Relaxed crystal structures

Li3LaN2 (Ia-3), relaxed in r2SCAN:
{"group": "Ia-3", "cell": {"a": 10.824}, "sites": [["La", "16c", 0.1312, 0.1312, 0.1312], ["N", "8a", 0, 0, 0], ["N", "24d", 0.2699, 0, 0.25], ["Li", "48e", 0.1656, 0.4082, 0.1048]]}

Li3AcN2 (Ia-3), relaxed in r2SCAN:
{"group": "Ia-3", "cell": {"a": 11.052}, "sites": [["Ac", "16c", 0.1343, 0.1343, 0.1343], ["N", "8a", 0, 0, 0], ["N", "24d", 0.2797, 0, 0.25], ["Li", "48e", 0.1674, 0.4138, 0.1016]]}

Li3LaN2 (Ia-3), relaxed in PBE0:
{"group": "Ia-3", "cell": {"a": 10.801}, "sites": [["La", "16c", 0.1308, 0.1308, 0.1308], ["N", "8a", 0, 0, 0], ["N", "24d", 0.2686, 0, 0.25], ["Li", "48e", 0.1661, 0.4078, 0.1049]]}

Li3LaN2 (P-3m1), relaxed in r2SCAN:
{"group": "P-3m1", "cell": {"a": 3.642, "c": 5.899}, "sites": [["La", "1a", 0, 0, 0], ["N", "2d", "1/3", "2/3", 0.2682], ["Li", "2d", "1/3", "2/3", 0.6257], ["Li", "1b", 0, 0, 0.5]]}

Li3LaN2 (I-42d), relaxed in r2SCAN:
{"group": "I-42d", "cell": {"a": 5.422, "c": 10.967}, "sites": [["La", "4a", 0, 0, 0], ["Li", "4b", 0, 0, 0.5], ["Li", "8c", 0, 0, 0.29], ["N", "8d", 0.2693, 0.25, 0.125]]}

Li3LaN2 (Pmc21), relaxed in r2SCAN:
{"group": "Pmc2_1", "cell": {"a": 3.636, "b": 5.78, "c": 6.65}, "sites": [["Li", "2a", 0, 0.067, 0], ["Li", "2a", 0, 0.2932, 0.3844], ["Li", "2b", 0.5, 0.1656, 0.1711], ["La", "2b", 0.5, 0.3499, 0.7358], ["N", "2a", 0, 0.4084, 0.0832], ["N", "2b", 0.5, 0.0886, 0.4593]]}
